Relaxed structures: BaAl2Sn2

Films of BaAl2Sn2 with (100) faces were cut to different thicknesses. Each has the bulk's composition, and bare surfaces. Indices refer to the conventional cell of the ordered crystal (I4/mmm). The in-plane lattice was held at the bulk's, and all atoms relaxed.

The (100) surface of BaAl2Sn2 (I4/mmm), 4.7 Å film, relaxed in PBEsol (GPAW):
10
Lattice="12.3516 0 0 0 4.6694 0 0 0 15.3278" pbc="T T F"
Al 3.111 0 6.265
Al 9.24 0 6.265
Ba 6.176 2.335 6.439
Sn 1.592 2.335 6.619
Sn 10.759 2.335 6.619
Sn 4.584 0 8.708
Sn 7.768 0 8.708
Ba 0 0 8.888
Al 3.064 2.335 9.062
Al 9.287 2.335 9.062

The (100) surface of BaAl2Sn2 (I4/mmm), 7.0 Å film, relaxed in PBEsol (GPAW):
15
Lattice="12.3516 0 0 0 4.6694 0 0 0 17.6556" pbc="T T F"
Sn 1.714 2.335 6.379
Sn 10.638 2.335 6.379
Al 3.21 0 6.489
Al 9.142 0 6.489
Ba 6.176 2.335 6.511
Ba 0 0 8.828
Sn 4.741 0 8.828
Sn 7.61 0 8.828
Al 3.056 2.335 8.828
Al 9.295 2.335 8.828
Ba 6.176 2.335 11.145
Al 3.21 0 11.167
Al 9.142 0 11.167
Sn 1.714 2.335 11.276
Sn 10.638 2.335 11.276

The (100) surface of BaAl2Sn2 (I4/mmm), 9.3 Å film, relaxed in PBEsol (GPAW):
20
Lattice="12.3516 0 0 0 4.6694 0 0 0 19.9834" pbc="T T F"
Sn 2.073 2.335 6.201
Sn 10.278 2.335 6.201
Al 3.511 0 6.572
Al 8.841 0 6.572
Ba 6.176 2.335 6.754
Ba 0 0 8.318
Al 3.193 2.335 8.687
Al 9.159 2.335 8.687
Sn 4.728 0 9.158
Sn 7.624 0 9.158
Sn 1.448 2.335 10.826
Sn 10.903 2.335 10.826
Al 2.983 0 11.296
Al 9.368 0 11.296
Ba 6.176 2.335 11.665
Ba 0 0 13.229
Al 2.665 2.335 13.411
Al 9.686 2.335 13.411
Sn 4.103 0 13.782
Sn 8.249 0 13.782
